Relaxed structures: Pm-3m Ba3SnO(100) on P4/mmm MnPt(001)

1 cell of Ba3SnO(100) on 2 of MnPt(001), with [001] along [010]; the film is strained by +3.9% and +3.9% in the plane and −2.2% along its normal. The learned potential PET-MAD placed the film on the substrate, for up to three pairs of terminations. DFT then relaxed up to 6 Å on each side of the interface, with the rest of the substrate held and the rest of the film rigid, and the same atoms of each slab alone.

The interface (9 Ba, 16 Mn, 3 O, 16 Pt and 3 Sn atoms), relaxed in r2SCAN+rVV10:
47
Lattice="3.9959 3.9959 0 -3.9959 3.9959 0 0 0 43.2" pbc="T T F"
Mn 0 0 7.422
Mn -1.998 1.998 7.422
Mn 1.998 1.998 7.422
Mn 0 3.996 7.422
Pt 0 1.998 9.246
Pt -1.998 3.996 9.246
Pt 1.998 3.996 9.246
Pt 0 5.994 9.246
Mn 0 0 11.07
Mn -1.998 1.998 11.07
Mn 1.998 1.998 11.07
Mn 0 3.996 11.07
Pt 0 1.998 12.895
Pt -1.998 3.996 12.895
Pt 1.998 3.996 12.895
Pt 0 5.994 12.895
Mn 0 0 14.719
Mn -1.998 1.998 14.719
Mn 1.998 1.998 14.719
Mn 0 3.996 14.719
Pt -0.001 1.995 16.537
Pt -2.003 3.997 16.537
Pt 2.001 3.997 16.537
Pt -0.001 5.999 16.537
Mn -0.002 3.998 18.335
Mn -0.002 0.002 18.406
Mn -2 2 18.4
Mn 1.997 1.999 18.4
Pt -0.002 2.028 20.155
Pt -1.974 3.998 20.158
Pt 1.968 3.998 20.155
Pt -0.002 5.97 20.158
Sn -0.005 4 22.132
Ba 3.985 4.005 22.453
Ba 1.994 2.006 25.134
Ba 1.979 6.011 25.131
O 0.004 7.971 25.201
Sn -0.011 4.006 27.776
Ba 3.982 4.008 27.776
Ba 1.987 2.007 30.435
O 3.983 4.008 30.436
Ba 1.985 6.006 30.435
Ba 3.973 4.002 33.11
Sn -0.008 4.005 33.313
O 0.01 0.014 35.626
Ba 1.983 1.992 35.76
Ba 1.985 6.003 35.757

The strained slab of Pm-3m Ba3SnO(100) alone (9 Ba, 3 O and 3 Sn atoms), relaxed in r2SCAN+rVV10:
15
Lattice="3.9959 3.9959 0 -3.9959 3.9959 0 0 0 26.88" pbc="T T F"
Ba 3.981 4.008 6.788
Sn -0.014 4.008 7.312
O 3.982 4.009 9.402
Ba 1.984 2.011 9.478
Ba 1.983 6.008 9.478
Sn -0.013 4.008 12.131
Ba 3.98 4.009 12.131
Ba 1.985 2.008 14.79
O 3.981 4.009 14.791
Ba 1.983 6.008 14.79
Ba 3.972 4.004 17.465
Sn -0.01 4.006 17.668
O 0.008 0.015 19.981
Ba 1.981 1.994 20.115
Ba 1.983 6.005 20.112

The interface (9 Ba, 16 Mn, 3 O, 16 Pt and 3 Sn atoms), relaxed in r2SCAN+rVV10:
47
Lattice="3.9959 3.9959 0 -3.9959 3.9959 0 0 0 43.2" pbc="T T F"
Pt 0 1.998 7.329
Pt -1.998 3.996 7.329
Pt 1.998 3.996 7.329
Pt 0 5.994 7.329
Mn 0 0 9.154
Mn -1.998 1.998 9.154
Mn 1.998 1.998 9.154
Mn 0 3.996 9.154
Pt 0 1.998 10.978
Pt -1.998 3.996 10.978
Pt 1.998 3.996 10.978
Pt 0 5.994 10.978
Mn 0 0 12.803
Mn -1.998 1.998 12.803
Mn 1.998 1.998 12.803
Mn 0 3.996 12.803
Pt 0 1.998 14.627
Pt -1.998 3.996 14.627
Pt 1.998 3.996 14.627
Pt 0 5.994 14.627
Mn -1.998 2.019 16.431
Mn -3.973 3.995 16.43
Mn -0.022 3.995 16.431
Mn -1.998 5.971 16.43
Pt 1.999 3.993 18.198
Pt 0.002 1.997 18.279
Pt -0.001 5.993 18.279
Pt -1.998 3.996 18.377
Mn 1.998 2.069 20.036
Mn 0.076 3.996 20.026
Mn 3.923 3.996 20.031
Mn 1.998 5.917 20.021
Sn 2.003 3.981 22.352
Ba -1.982 3.946 22.621
Ba 0.012 1.93 25.236
O -1.978 3.91 25.214
Ba 0.035 5.924 25.236
Ba -1.975 3.93 27.835
Sn 2.024 3.929 27.835
Ba 0.024 1.933 30.494
O -1.974 3.93 30.494
Ba 0.026 5.925 30.494
Ba -1.984 3.925 33.168
Sn 2.027 3.928 33.371
O -1.951 3.932 35.684
Ba 0.024 1.93 35.816
Ba 0.022 5.911 35.819

The interface (9 Ba, 16 Mn, 3 O, 16 Pt and 3 Sn atoms), relaxed in r2SCAN+rVV10:
47
Lattice="3.9959 3.9959 0 -3.9959 3.9959 0 0 0 43.2" pbc="T T F"
Mn 0 0 7.088
Mn -1.998 1.998 7.088
Mn 1.998 1.998 7.088
Mn 0 3.996 7.088
Pt 0 1.998 8.912
Pt -1.998 3.996 8.912
Pt 1.998 3.996 8.912
Pt 0 5.994 8.912
Mn 0 0 10.737
Mn -1.998 1.998 10.737
Mn 1.998 1.998 10.737
Mn 0 3.996 10.737
Pt 0 1.998 12.561
Pt -1.998 3.996 12.561
Pt 1.998 3.996 12.561
Pt 0 5.994 12.561
Mn 0 0 14.386
Mn -1.998 1.998 14.386
Mn 1.998 1.998 14.386
Mn 0 3.996 14.386
Pt -0.001 1.998 16.2
Pt -1.998 3.995 16.2
Pt 1.998 3.997 16.2
Pt 0.001 5.994 16.2
Mn 0.001 0.003 18.045
Mn 0 3.993 18.045
Mn -1.997 1.998 18.059
Mn 1.995 1.998 18.069
Pt -0.01 1.998 19.816
Pt -1.997 3.984 19.81
Pt 1.999 4.008 19.81
Pt 0.013 5.994 19.797
Ba 0.008 4.057 22.531
Ba 0.009 7.929 22.531
O -1.574 5.993 23.051
Ba -1.989 5.994 25.395
Sn -1.877 1.996 25.504
Ba -3.871 3.994 28.114
Ba 0.123 3.997 28.114
O -1.875 5.994 28.114
Sn -1.873 1.997 30.775
Ba -1.876 5.995 30.775
Ba -3.872 3.998 33.383
Ba 0.129 4 33.385
O -1.877 6.004 33.528
Sn -1.874 2.003 35.611
Ba -1.875 5.993 36.129

The strained slab of Pm-3m Ba3SnO(100) alone (9 Ba, 3 O and 3 Sn atoms), relaxed in r2SCAN+rVV10:
15
Lattice="3.9959 3.9959 0 -3.9959 3.9959 0 0 0 26.88" pbc="T T F"
Ba 0.062 4.067 6.727
Ba 0.063 7.914 6.723
O -1.591 5.992 6.925
Sn -1.844 1.997 9.289
Ba -1.948 5.993 9.44
Ba -3.871 3.998 12.095
Ba 0.123 4.001 12.095
O -1.875 5.999 12.096
Sn -1.873 2.002 14.757
Ba -1.876 5.999 14.756
Ba -3.872 4.002 17.364
Ba 0.129 4.005 17.367
O -1.877 6.009 17.51
Sn -1.875 2.007 19.592
Ba -1.875 5.998 20.111
